Relaxed point defects in Sc2Rh6P (Fm-3m)

Each is one defect in a periodic cell, named by the atoms that it adds and removes. Nearby atoms may have rearranged, and its site needn't be the most stable one. Unless it was free, the lattice is the bulk crystal's, which may come from another functional.

One interstitial O atom (OP8Rh48Sc16), relaxed in PBEsol with the lattice free:
73
Lattice="-8.1265 -0.0605 8.1633 0 8.1028 8.1027 -16.2531 -16.2055 -16.2055" pbc="T T T"
Rh -16.251 -12.31 -9.907
Rh -12.191 -10.005 -8.109
Rh -18.146 -12.235 -8.029
Rh -16.251 -10.357 -7.954
Rh -12.2 -8.106 -6.214
Sc -22.357 -14.239 -6.025
Sc -18.299 -10.17 -6.042
Rh -16.251 -8.113 -5.95
Rh -20.327 -12.209 -5.897
Rh -12.2 -5.948 -4.056
Rh -22.21 -12.21 -3.996
Rh -20.318 -10.31 -4.002
Rh -16.251 -9.998 -4.04
Rh -18.138 -8.118 -4.044
Rh -14.364 -8.118 -4.044
P -12.191 -8.13 -4.031
Rh -16.251 -6.211 -4.049
Rh -16.251 -8.121 -2.163
Rh -12.191 -4.052 -2.156
Sc -22.307 -10.187 -1.974
Sc -18.286 -10.187 -1.974
Sc -18.299 -6.119 -1.991
Sc -14.202 -6.119 -1.991
Sc -10.173 -6.092 -2.017
Rh -20.318 -8.159 -1.852
Rh -8.124 -4.091 -1.845
Rh -22.21 -8.165 0.049
Rh -18.43 -8.165 0.049
Rh -20.327 -6.264 0.048
P -12.184 -4.081 0.023
Rh -10.011 -4.094 0.036
Rh -8.124 -2.213 0.032
Rh -4.057 -1.902 -0.006
Rh -16.251 -6.038 0.062
Rh -14.355 -4.132 0.074
Rh -4.048 -0.003 1.889
Rh -16.251 -4.121 1.979
Sc -10.173 -2.042 2.034
Sc -6.076 -2.042 2.034
Sc -18.287 -6.136 2.078
Sc -14.215 -6.136 2.078
Sc -14.202 -2.067 2.061
Rh -8.124 0.012 2.116
Rh -12.175 -4.106 2.206
Rh -8.124 -1.854 3.946
Rh -10.02 0.023 4.021
Rh -6.229 0.023 4.021
Rh -8.124 1.929 4.032
Rh -4.048 2.155 4.047
Rh -18.43 -4.107 4.107
Rh -14.072 -4.107 4.107
Rh -12.184 -2.207 4.101
P -4.057 -0.028 4.072
P -16.251 -4.06 4.154
Rh -8.124 0.098 5.899
Rh -4.057 4.05 5.946
Sc -14.215 -2.085 6.129
Sc -10.194 -2.085 6.129
Sc -6.076 2.01 6.086
Rh -12.184 -0.057 6.251
P -16.251 -0.109 8.104
Rh -8.124 2.102 8.143
Rh -6.237 4.009 8.138
P -4.065 4.022 8.126
Rh -14.072 -0.062 8.151
Rh -10.291 -0.062 8.151
Rh -12.175 1.839 8.15
Rh -8.124 4.004 10.045
Sc -10.144 1.967 10.18
Rh -10.291 3.996 12.209
P -8.124 4.027 12.241
O -8.124 6.018 14.232
P -8.124 8.009 16.222
